Relaxed structures: amorphous SiO2/HfO2 with an oxide layer of 75% Ga and 25% Ce

Each slab has the added oxide between SiO2 below and HfO2 above. Learned potentials melted, quenched and relaxed it. DFT then relaxed only its middle, for up to 12 steps.

A slab (Ce2Ga6Hf24O109Si24), relaxed in r2SCAN:
165
Lattice="10.5 0 0 0 10.5 0 0 0 29" pbc="T T F"
O 8.244 7.063 5.249
O 8.393 4.509 5.26
O 7.973 9.884 5.334
O 0.347 5.81 5.471
O 7.394 2.097 5.602
O 5.726 4.216 5.734
O 3.001 4.612 5.763
Si 9.213 5.822 5.786
O 9.852 1.128 5.938
Si 7.237 3.66 6.038
Si 8.248 0.815 6.11
Si 8.273 8.459 6.091
O 0.649 3.451 6.181
Si 1.443 4.853 6.274
O 4.195 2.248 6.371
Si 4.308 3.884 6.458
O 9.821 8.393 6.528
Si 0.405 1.994 6.818
O 1.873 1.411 7.069
O 1.326 9.439 7.338
O 9.158 5.789 7.413
Si 3.43 1.327 7.458
O 7.431 8.527 7.506
O 3.8 10.243 7.563
O 7.784 0.582 7.664
O 7.485 3.846 7.651
O 1.698 5.361 7.805
Si 0.031 8.687 7.93
O 4.382 4.26 8.062
O 3.086 7.684 8.125
O 10.147 2.132 8.213
Si 2.68 9.255 8.185
Si 8.338 4.94 8.509
Si 7.905 9.722 8.545
Si 1.965 6.646 8.744
O 0.535 7.417 8.801
O 3.798 1.893 8.93
O 9.495 9.501 8.874
Si 4.846 3.168 9.227
O 6.218 2.274 9.269
O 9.405 4.176 9.502
O 7.315 5.605 9.598
Si 9.827 2.617 9.7
O 2.182 9.744 9.678
O 7.053 10.165 9.835
O 2.417 6.168 10.194
Si 7.029 1.27 10.267
O 8.605 1.745 10.33
O 5.121 4.288 10.398
O 0.717 2.443 10.566
Si 6.499 4.987 10.878
Si 1.787 9.688 11.254
O 6.188 1.284 11.642
O 3.413 2.747 11.599
Si 1.885 2.217 11.671
O 7.313 3.806 11.684
Si 2.29 6.748 11.687
O 2.541 8.358 11.771
O 0.276 9.605 11.834
O 2.341 0.613 11.874
O 6.305 6.117 12.021
O 0.885 6.302 12.326
O 3.525 6.176 12.554
Hf 4.593 1.572 12.768
O 1.338 2.8 13.069
Si 7.343 3.341 13.233
O 4.567 10.194 13.426
O 8.716 2.513 13.5
Si 6.634 6.208 13.617
Ga 0.015 9.556 13.621
O 6.003 2.654 13.876
Ga 10.369 3.255 13.931
O 7.592 7.459 13.893
O 7.423 4.792 14.05
Ga 0.726 6.197 14.116
Si 3.665 6.413 14.138
O 8.942 10.205 14.285
O 5.214 6.089 14.444
O 10.013 4.92 14.642
O 3.487 8.034 14.556
O 3.777 2.011 14.703
O 0.3 7.93 14.696
O 1.435 10.188 14.722
Si 4.466 9.386 14.777
O 2.388 5.759 14.868
Ga 8.879 1.294 15.356
O 0.133 2.121 15.38
O 5.885 9.118 15.503
Hf 2.068 1.364 15.736
Ce 8.166 8.446 15.746
Ga 1.891 8.624 15.703
O 7.696 2.761 15.947
Hf 5.215 2.45 16.146
Hf 8.407 4.647 16.137
O 3.584 9.999 16.051
O 7.267 6.288 16.192
O 8.901 0.118 16.792
O 5.133 4.201 17.096
O 3.464 2.191 17.218
O 1.897 7.63 17.191
O 5.844 0.846 17.287
O 10.104 4.554 17.325
O 1.213 0.783 17.404
O 4.777 7.297 17.395
O 9.619 7.491 17.464
Ga 5.995 5.839 17.592
Hf 5.255 9.27 17.593
O 7.153 8.465 17.762
Hf 0.677 6.205 18.044
O 7.583 4.8 18.115
O 2.571 5.294 18.25
Hf 9.906 0.747 18.45
O 8.276 2.076 18.613
O 3.499 9.226 18.679
Hf 3.909 3.985 18.954
Hf 3.374 7.227 18.986
Hf 9.145 3.915 19.106
Hf 8.505 7.82 19.145
Ce 2.662 0.784 19.194
Hf 6.698 1.022 19.156
O 4.944 5.846 19.408
O 0.076 2.462 19.501
O 5.401 2.503 19.526
O 8.707 9.866 19.461
O 0.768 10.117 19.522
O 9.832 5.859 19.596
O 5.76 9.79 19.583
O 2.61 2.693 19.729
O 1.544 6.998 19.783
O 7.243 7.065 20.57
O 9.584 7.967 20.922
O 9.005 3.842 21.079
O 3.902 4.343 21.172
Hf 10.328 9.873 21.246
O 3.92 0.963 21.332
O 6.533 0.961 21.281
O 9.24 1.066 21.309
O 6.431 4.408 21.291
O 3.97 7.813 21.296
O 1.148 4.436 21.515
Hf 0.479 6.432 21.497
Hf 5.41 2.69 21.667
Hf 5.516 6.223 21.698
O 1.22 0.777 21.839
Hf 0.078 2.634 21.774
O 1.242 8.38 22.045
Hf 5.317 9.902 22.01
Hf 8.091 7.644 22.369
O 6.116 8.171 22.499
Hf 8.002 4.336 22.693
O 9.395 6.069 22.705
Hf 7.87 1.023 22.846
Hf 2.696 4.439 22.817
O 8.83 9.544 22.808
Hf 2.796 1.159 22.978
Hf 2.936 7.785 22.954
O 4.043 2.76 23.208
O 6.764 2.775 23.176
O 6.965 6.01 23.195
O 4.121 6.051 23.216
O 9.239 2.693 23.327
O 1.667 6.194 23.259
O 1.565 2.769 23.38
O 3.497 9.74 23.403
O 6.254 0.08 23.585

A slab (Ce2Ga6Hf24O109Si24), relaxed in r2SCAN:
165
Lattice="10.5 0 0 0 10.5 0 0 0 29" pbc="T T F"
O 4.413 2.258 5.361
O 3.94 5.146 5.412
O 2.058 3.404 5.55
O 4.41 7.723 5.666
O 2.868 0.084 5.822
O 1.858 6.798 5.821
O 5.436 10.142 5.753
Si 3.628 3.621 5.895
O 9.622 7.086 5.87
O 7.02 7.79 6.027
Si 4.308 0.776 6.11
O 0.536 1.276 6.059
Si 3.434 6.524 6.147
O 0.703 9.109 6.24
Si 5.616 8.594 6.317
O 10.113 3.799 6.391
Si 0.883 2.815 6.479
O 7.891 5.193 6.5
Si 0.564 7.515 6.497
Si 8.194 6.815 6.621
Si 1.424 10.497 6.559
O 8.135 2.381 7.212
Si 8.693 3.921 7.164
O 3.928 3.719 7.484
O 4.317 1.161 7.702
O 3.536 6.479 7.757
O 5.439 8.671 7.933
O 1.507 2.741 7.996
O 0.491 7.145 8.094
O 1.609 0.13 8.181
O 6.822 0.281 8.23
O 8.406 7.182 8.201
Si 4.563 2.6 8.439
Si 7.302 1.797 8.496
O 6.127 2.892 8.537
O 8.848 4.271 8.725
Si 1.221 1.483 8.983
Si 9.74 7.282 9.14
Si 6.03 9.64 9.084
O 10.132 1.385 9.161
Si 3.186 6.226 9.371
O 2.374 4.799 9.803
O 4.077 2.773 9.942
O 2.308 7.524 9.897
O 9.705 8.734 9.862
O 7.846 1.769 10.038
O 6.918 8.807 10.146
O 4.908 10.363 10.057
Si 9.09 4.667 10.246
O 9.94 6.069 10.225
O 4.508 6.147 10.324
O 1.766 2.045 10.4
Si 9.379 1.768 10.54
Si 2.723 3.388 10.543
O 7.66 5.091 10.818
O 9.711 3.326 10.992
Si 2.167 8.019 11.449
Si 9.827 9.346 11.37
O 9.737 0.487 11.494
Si 4.497 10.198 11.619
Si 6.97 8.612 11.754
O 3.342 9.101 11.756
O 0.763 8.759 11.853
Ga 4.41 6.032 12.14
O 6.477 7.106 12.148
O 2.935 3.535 12.167
O 8.51 8.831 12.208
Si 7.198 5.591 12.269
O 2.502 6.681 12.29
O 4.031 1.031 12.409
O 5.859 9.647 12.412
O 5.907 4.674 12.606
Si 3.314 2.287 13.227
O 8.393 5.641 13.299
O 4.209 5.864 13.94
O 1.973 1.881 13.995
O 4.476 2.774 14.238
Ce 1.87 5.56 14.303
O 9.37 3.029 14.401
Ga 5.301 4.426 14.438
O 1.149 7.408 14.708
O 6.984 1.651 14.759
Ga 8.598 4.627 14.806
Ce 5.38 0.385 15.072
Ga 1.609 0.747 15.405
O 10.326 0.277 15.542
O 6.797 4.635 15.517
Hf 8.761 1.633 15.583
O 3.183 10.318 15.597
O 2.952 4.699 15.706
O 10.078 5.362 15.659
O 6.775 9.757 15.916
Ga 0.07 7.172 16.135
O 9.323 8.179 16.976
O 8.823 3.033 17.093
O 4.994 0.865 17.341
O 1.502 0.91 17.366
O 4.885 3.551 17.396
O 1.221 6.211 17.391
O 1.499 8.839 17.42
O 8.436 0.487 17.507
O 1.428 3.611 17.534
O 4.924 6.063 17.471
O 4.914 8.877 17.536
O 8.385 5.701 17.617
Hf 3.213 4.69 17.743
Hf 6.534 4.804 17.67
Hf 10.281 9.933 17.701
Hf 10.194 4.634 17.787
Hf 3.243 9.952 17.753
Ga 6.574 9.973 17.797
Hf 4.984 2.135 18.926
Hf 8.554 7.272 18.929
Hf 4.993 7.425 18.95
O 6.956 8.47 18.854
Hf 8.469 1.988 18.952
Hf 1.461 2.175 18.994
O 6.822 3.235 18.969
Hf 1.467 7.441 19.029
O 3.229 3.238 19.232
O 10.124 3.22 19.276
O 3.194 8.503 19.267
O 10.186 8.543 19.28
O 3.223 0.729 19.371
O 6.657 0.698 19.377
O 10.272 0.7 19.361
O 10.243 5.938 19.428
O 3.119 5.983 19.366
O 6.634 6.003 19.422
O 1.453 1.858 21.073
O 4.955 1.855 21.071
O 8.455 1.855 21.071
O 1.454 7.108 21.081
O 4.953 7.106 21.075
O 8.459 7.105 21.078
O 1.456 4.582 21.273
O 4.955 4.581 21.272
O 8.457 4.58 21.271
O 1.456 9.83 21.27
O 4.957 9.83 21.268
O 8.46 9.829 21.27
Hf 3.206 0.445 21.556
Hf 6.709 0.443 21.555
Hf 10.207 0.445 21.557
Hf 3.205 5.696 21.564
Hf 6.707 5.694 21.562
Hf 10.206 5.696 21.565
Hf 1.455 3.108 22.659
Hf 4.955 3.106 22.657
Hf 8.456 3.106 22.657
Hf 1.456 8.361 22.663
Hf 4.957 8.359 22.66
Hf 8.458 8.358 22.661
O 3.208 1.814 23.027
O 6.706 1.814 23.025
O 10.203 1.813 23.03
O 3.211 7.065 23.035
O 6.704 7.066 23.03
O 10.204 7.063 23.039
O 3.205 4.254 23.087
O 6.706 4.254 23.085
O 10.206 4.253 23.087
O 3.205 9.507 23.083
O 6.708 9.507 23.082
O 10.209 9.505 23.086

A slab (Ce2Ga6Hf24O109Si24), relaxed in r2SCAN:
165
Lattice="10.5 0 0 0 10.5 0 0 0 29" pbc="T T F"
O 0.461 9.756 5.21
O 0.655 1.933 5.315
O 9.621 7.134 5.405
O 3.019 0.403 5.643
O 9.746 4.379 5.709
Si 1.363 0.512 5.819
Si 9.87 8.713 5.904
O 8.379 9.39 5.893
Si 10.28 2.947 6.3
O 5.738 10.232 6.323
Si 9.252 5.818 6.353
Si 4.124 10.233 6.7
O 8.962 2.128 6.838
O 7.651 5.815 6.758
O 4.944 6.432 6.836
O 3.642 8.702 6.761
Si 7.14 9.61 6.95
O 2.16 6.698 7.299
O 1.25 0.537 7.436
O 0.056 8.493 7.356
Si 3.674 7.267 7.471
O 0.745 3.134 7.616
Si 6.43 6.566 7.551
O 6.796 8.162 7.614
O 10.139 5.967 7.709
Si 0.728 7.141 7.952
O 7.773 0.113 8.064
O 4.055 0.388 8.194
Si 8.644 1.46 8.29
Si 0.999 1.764 8.472
O 10.048 1.356 9.135
O 7.674 2.507 9.111
O 6.143 5.999 9.073
O 3.961 7.389 9.067
O 2.299 1.916 9.413
O 0.996 7.364 9.509
Si 3.296 0.62 9.583
Si 5.006 6.624 10.064
O 2.32 10.012 10.337
Si 7.194 2.737 10.643
O 9.64 5.92 10.649
O 4.373 0.55 10.832
O 5.634 3.161 10.815
Si 0.378 6.944 10.919
O 4.374 5.44 10.976
O 5.712 7.733 11.018
O 7.448 1.268 11.306
O 8.096 3.879 11.375
O 10.347 8.259 11.707
Si 3.259 10.15 11.705
Si 4.689 4.056 11.805
Si 8.74 5.287 11.848
O 1.485 6.221 11.867
O 3.229 3.337 12.183
O 7.613 6.409 12.2
O 7.646 9.127 12.206
Si 6.713 7.737 12.289
O 3.493 8.735 12.356
Si 7.491 0.26 12.536
O 2.722 0.715 12.818
O 9.728 5.106 13.12
O 9.011 0.424 13.202
O 5.462 4.295 13.187
Si 2.576 2.259 13.255
O 0.963 2.647 13.348
Hf 9.831 8.958 13.41
O 6.27 0.48 13.527
Ce 1.291 5.263 13.697
O 5.901 7.77 13.703
Ga 4.034 7.796 13.796
Ga 10.136 1.638 14.144
O 3.528 6.08 14.198
O 0.903 7.98 14.39
O 0.625 10.415 14.376
O 8.677 7.806 14.484
O 3.144 2.589 14.713
Ga 5.009 5.013 14.785
O 3.234 8.943 15.104
Si 1.599 9.251 15.123
O 8.935 2.545 15.184
Ga 6.301 0.725 15.306
O 5.981 2.546 15.63
O 6.749 5.214 15.58
O 0.564 4.843 15.656
Ce 7.455 7.429 16.048
O 7.675 10.191 15.986
O 4.675 0.492 16.197
Ga 4.067 2.421 16.271
Hf 7.611 3.436 16.298
O 5.233 7.327 16.289
O 4.299 4.42 16.465
O 1.403 9.652 16.657
Hf 4.394 9.138 16.97
Si 10.424 4.721 17.098
O 8.818 5.177 17.16
O 9.165 8.46 17.68
O 7.467 1.896 17.817
O 2.869 2.031 17.783
O 10.402 3.259 17.763
Hf 4.859 5.844 17.884
Hf 8.187 10.374 17.929
O 3.526 7.433 18.047
O 6.253 9.312 17.968
O 0.722 5.763 18.08
O 6.761 6.742 18.237
Hf 1.554 0.249 18.271
O 10.053 0.713 18.349
O 6.321 4.275 18.484
O 3.395 9.946 18.497
O 3.244 4.78 18.926
Ga 7.928 5.396 18.885
Si 1.718 5.322 19.28
Hf 10.073 2.508 19.612
Hf 6.827 2.644 19.64
Hf 3.08 2.791 19.645
Hf 9.844 8.206 19.561
O 1.19 9.156 19.55
O 8.542 3.898 19.781
Hf 6.427 8.225 19.778
Hf 3.198 8.335 19.81
O 8.246 9.337 19.852
O 4.914 2.031 20.005
O 1.223 3.963 20.006
O 1.518 1.463 20.059
O 4.948 6.666 20.089
O 8.594 6.655 20.108
O 8.378 1.424 20.209
O 1.66 6.651 20.189
O 4.903 9.249 20.345
O 3.185 2.607 21.823
O 6.686 2.608 21.823
O 10.188 2.606 21.826
O 3.188 7.857 21.821
O 6.69 7.859 21.82
O 10.19 7.858 21.819
O 3.187 0.08 22.016
O 6.689 0.082 22.017
O 10.187 0.079 22.019
O 3.188 5.33 22.018
O 6.685 5.33 22.018
O 10.184 5.33 22.02
Hf 1.437 1.194 22.307
Hf 4.938 1.195 22.305
Hf 8.439 1.195 22.308
Hf 1.436 6.444 22.303
Hf 4.937 6.446 22.304
Hf 8.435 6.444 22.306
Hf 3.186 3.857 23.408
Hf 6.684 3.858 23.408
Hf 10.186 3.858 23.409
Hf 3.187 9.108 23.405
Hf 6.688 9.109 23.405
Hf 10.187 9.105 23.407
O 1.437 2.562 23.78
O 4.936 2.562 23.778
O 8.438 2.563 23.78
O 1.436 5.003 23.831
O 4.936 5.004 23.832
O 8.433 5.004 23.834
O 1.436 7.812 23.774
O 4.939 7.814 23.776
O 8.437 7.813 23.776
O 1.438 10.253 23.833
O 4.936 10.254 23.83
O 8.436 10.255 23.835

A slab (Ce2Ga6Hf24O109Si24), relaxed in r2SCAN:
165
Lattice="10.5 0 0 0 10.5 0 0 0 29" pbc="T T F"
O 3.448 8.718 5.253
O 0.634 7.739 5.408
O 6.03 9.548 5.383
O 8.596 8.468 5.741
O 4.009 0.845 5.849
O 7.993 0.663 6.014
Si 2.166 7.961 5.979
Si 4.506 9.771 5.964
O 9.42 3.087 6.133
O 9.349 5.873 6.224
O 2.666 6.396 6.205
Si 7.485 9.611 6.155
O 3.148 3.468 6.316
Si 9.773 7.464 6.297
O 10.472 0.589 6.399
Si 9.185 1.55 6.692
Si 3.411 1.947 6.912
Si 9.834 4.478 6.938
Si 2.521 4.906 6.913
O 0.948 4.583 7.087
O 1.863 9.152 7.093
Si 1.078 0.036 7.454
O 2.069 1.305 7.57
O 4.611 9.432 7.562
O 7.209 9.273 7.718
O 10.144 7.732 7.874
O 4.399 2.02 8.209
O 8.902 1.745 8.293
O 3.348 5.159 8.27
O 9.188 4.302 8.427
Si 5.838 8.989 8.516
O 0.243 10.16 8.794
O 5.655 7.423 8.905
Si 10.184 8.675 9.211
O 7.003 5.417 9.726
Si 4.267 2.153 9.823
Si 8.409 4.64 9.829
Si 3.593 4.82 9.832
Si 9.13 1.957 9.863
O 8.702 8.701 9.899
O 6.223 9.751 9.889
O 4.722 3.698 9.97
Si 5.888 6.501 10.22
O 2.727 1.892 10.296
O 0.134 2.315 10.332
O 0.711 8.166 10.342
O 8.146 3.138 10.387
O 2.238 4.283 10.529
O 8.596 0.615 10.649
O 4.354 6.047 10.58
Si 7.675 9.75 10.597
O 5.275 1.39 10.798
O 9.4 5.412 10.856
Si 1.531 2.782 11.099
O 6.487 7.18 11.551
Si 0.763 8.325 11.969
Si 10.244 5.332 12.235
O 7.329 9.488 12.176
O 0.771 4.041 12.266
Ga 5.593 2.134 12.421
O 2.271 8.913 12.393
O 1.593 1.742 12.505
O 0.466 6.784 12.459
O 10.242 9.457 12.553
O 7.381 1.683 12.713
O 4.339 3.572 12.693
Si 6.418 8.204 12.823
Ga 2.53 0.238 12.975
Ce 9.031 0.692 13.199
O 4.886 8.492 13.194
O 4.35 0.766 13.402
O 9.3 5.009 13.53
Ce 2.798 4.39 13.677
O 7.268 7.752 14.092
Ga 3.355 8.188 14.116
O 2.472 6.516 14.266
O 5.848 2.585 14.569
O 2.298 9.767 14.721
Si 4.581 1.592 14.81
O 8.795 2.657 14.797
Si 9.584 4.099 14.845
O 3.185 2.396 14.929
O 0.71 3.807 14.936
O 7.881 0.085 15.04
Ga 7.737 8.714 15.548
O 0.523 0.895 15.62
Hf 7.298 1.778 15.873
O 3.711 7.884 15.964
O 5.177 0.811 16.11
O 3.152 4.694 16.112
O 9.404 8.392 16.118
Si 1.571 10.249 16.126
O 9.129 4.795 16.215
Ga 2.468 6.426 16.245
Hf 1.627 2.545 16.253
O 2.579 0.736 16.932
O 6.471 8.754 16.851
O 1.201 9.276 17.402
O 0.92 6.332 17.522
Hf 4.899 7.989 17.638
O 7.975 1.927 17.691
O 5.881 6.033 17.745
O 3.079 2.829 17.804
O 5.595 2.912 17.775
O 0.482 3.153 17.774
Hf 4.355 1.159 18.04
Hf 4.282 4.568 18.021
Hf 9.897 4.917 18.042
O 3.444 6.461 17.963
Hf 9.835 8.384 18.006
O 4.082 9.691 18.309
O 8.829 6.697 18.533
O 8.591 9.623 18.801
O 8.258 4.345 19.128
Hf 7.013 2.772 19.204
Hf 7.07 6.103 19.31
Hf 1.724 2.732 19.423
Hf 2.011 6.434 19.429
Hf 2.202 9.768 19.419
Ga 6.994 9.711 19.539
O 6.038 0.87 19.587
O 3.025 4.569 19.569
O 6.111 8.036 19.639
O 3.167 1.138 19.685
O 0.564 8.089 19.743
O 0.669 1.017 19.82
O 5.777 4.481 19.805
O 0.501 4.655 19.826
O 3.083 8.048 19.886
O 1.729 2.787 21.462
O 6.979 2.777 21.463
O 1.731 6.276 21.457
O 6.98 6.279 21.46
O 1.731 9.778 21.461
O 6.981 9.773 21.462
O 4.454 2.777 21.656
O 9.702 2.782 21.654
O 4.455 6.276 21.653
O 9.705 6.279 21.65
O 4.455 9.776 21.653
O 9.707 9.782 21.656
Hf 0.319 1.032 21.946
Hf 5.57 1.026 21.947
Hf 0.322 4.53 21.944
Hf 5.57 4.528 21.946
Hf 0.322 8.028 21.941
Hf 5.574 8.026 21.946
Hf 2.985 2.778 23.045
Hf 8.236 2.779 23.046
Hf 2.986 6.276 23.042
Hf 8.239 6.277 23.044
Hf 2.987 9.775 23.044
Hf 8.237 9.777 23.045
O 1.693 1.034 23.415
O 6.942 1.027 23.416
O 1.694 4.534 23.419
O 6.945 4.531 23.416
O 1.695 8.027 23.413
O 6.946 8.028 23.42
O 4.133 1.025 23.469
O 9.383 1.03 23.471
O 4.135 4.527 23.47
O 9.386 4.529 23.469
O 4.135 8.026 23.47
O 9.387 8.027 23.466

A slab (Ce2Ga6Hf24O109Si24), relaxed in r2SCAN:
165
Lattice="10.5 0 0 0 10.5 0 0 0 29" pbc="T T F"
O 6.463 9.793 5.349
O 0.962 0.732 5.402
O 8.982 10.395 5.41
O 3.79 0.089 5.63
O 8.366 7.775 5.587
O 9.45 2.54 5.65
O 7.145 3.904 5.729
Si 7.912 9.303 5.928
Si 9.97 1.032 6.01
O 9.337 5.275 5.96
O 4.889 5.607 6.033
O 4.597 8.189 6.077
Si 5.062 9.721 6.187
Si 2.286 0.317 6.266
O 4.737 3.018 6.273
Si 8.681 3.822 6.297
Si 5.747 4.28 6.464
Si 9.066 6.73 6.641
Si 4.341 6.861 6.938
O 0.046 7.358 6.971
O 1.889 9.407 6.978
O 2.49 1.681 7.14
O 2.732 6.909 7.283
Si 3.699 2.698 7.462
Si 1.471 7.931 7.535
O 9.979 0.842 7.626
O 7.829 9.237 7.561
O 5.452 10.163 7.726
O 8.748 3.639 7.917
O 8.011 6.479 7.901
O 3.157 4.156 8.003
O 6.177 4.528 8.015
O 5.326 6.929 8.247
O 0.675 4.201 8.641
Si 6.609 5.971 8.622
Si 6.807 9.943 8.616
O 4.516 2.015 8.681
O 7.673 0.745 9.079
Si 9.31 0.823 9.107
O 1.279 8.173 9.109
Si 9.726 3.716 9.193
Si 2.155 4.192 9.285
O 9.736 2.22 9.834
O 9.862 9.987 9.849
O 6.423 9.076 9.918
O 2.478 2.83 10.104
Si 4.005 2.261 10.219
O 9.321 4.869 10.246
O 6.818 5.918 10.189
Si 0.349 8.782 10.274
O 2.415 5.359 10.387
O 5.047 3.361 10.813
O 10.038 7.481 10.814
O 3.982 8.704 10.994
O 3.881 1.093 11.314
Si 5.58 8.867 11.284
Si 9.728 5.982 11.358
O 1.379 9.42 11.36
Si 6.898 6.19 11.771
Si 2.074 5.639 11.959
Si 2.687 8.688 11.97
O 7.284 2.56 12.111
Si 5.941 3.436 12.145
O 6.131 7.56 12.065
O 0.484 5.348 12.178
O 2.255 7.19 12.236
O 8.427 6.178 12.294
O 5.755 10.069 12.323
O 6.162 4.988 12.535
O 3.019 4.931 13.068
Ce 4.341 0.719 13.34
O 3.028 9.326 13.444
O 5.079 2.92 13.461
Ga 7.908 1.79 13.637
O 9.459 0.926 13.654
O 6.532 0.781 14.365
O 2.096 1.227 14.628
Si 3.313 5.229 14.669
Ga 0.245 0.82 14.852
O 7.69 3.345 14.89
O 2.815 6.758 15.041
Ga 5.841 3.669 15.052
O 4.871 5.195 15.188
O 2.456 4.169 15.488
Ce 2.616 8.681 15.708
Ga 9.171 3.981 15.809
O 10.449 2.526 15.896
Ga 1.931 2.555 15.907
Ga 5.918 0.63 16.013
O 9.84 5.624 16.001
O 0.512 9.822 15.957
O 4.548 9.808 16.005
O 5.133 2.339 16.169
O 6.749 0.21 17.544
O 1.789 1.64 17.525
O 1.123 7.717 17.517
O 8.847 3.825 17.685
O 6.254 4.404 17.747
O 3.725 7.833 17.736
O 6.257 7.71 17.843
O 9.045 7.815 17.804
O 9.388 0.738 17.907
O 0.896 4.296 17.942
Hf 10.343 6.095 17.852
Hf 10.279 9.398 17.863
O 3.73 4.389 17.983
O 4.235 0.82 18.184
Hf 10.416 2.516 18.224
Hf 4.978 2.767 18.183
Hf 5.102 6.042 18.215
Hf 5.135 9.433 18.228
O 1.355 9.703 19.108
Hf 7.816 0.678 19.307
Hf 2.563 0.903 19.343
O 6.576 2.399 19.349
Hf 7.679 4.226 19.301
Hf 7.691 7.736 19.34
Hf 2.399 7.809 19.32
Hf 2.297 4.345 19.42
O 1.277 6.154 19.546
O 9.053 5.91 19.585
O 6.518 5.984 19.663
O 6.558 9.503 19.689
O 1.245 2.498 19.785
O 9.051 2.509 19.833
O 3.816 6.159 19.805
O 3.788 9.44 19.824
O 9.102 9.476 19.761
O 3.768 2.642 19.853
O 2.661 0.778 21.474
O 7.914 0.784 21.46
O 2.662 4.268 21.481
O 7.915 4.28 21.46
O 2.664 7.766 21.473
O 7.917 7.778 21.457
O 5.185 0.78 21.657
O 10.439 0.78 21.669
O 5.187 4.278 21.663
O 10.44 4.278 21.672
O 5.188 7.776 21.654
O 10.443 7.781 21.664
Hf 9.325 6.03 21.948
Hf 9.326 9.53 21.949
Hf 4.067 2.528 21.959
Hf 9.324 2.53 21.952
Hf 4.07 6.026 21.959
Hf 4.072 9.527 21.951
Hf 6.655 0.781 23.042
Hf 6.659 4.281 23.045
Hf 6.658 7.78 23.04
Hf 1.407 0.776 23.06
Hf 1.405 4.275 23.065
Hf 1.407 7.775 23.058
O 2.698 2.521 23.438
O 7.946 2.534 23.417
O 2.697 6.025 23.433
O 7.947 6.034 23.412
O 2.699 9.522 23.422
O 7.946 9.531 23.41
O 0.255 2.527 23.489
O 5.507 2.53 23.479
O 0.254 6.03 23.485
O 5.507 6.033 23.479
O 0.256 9.528 23.486
O 5.507 9.53 23.472
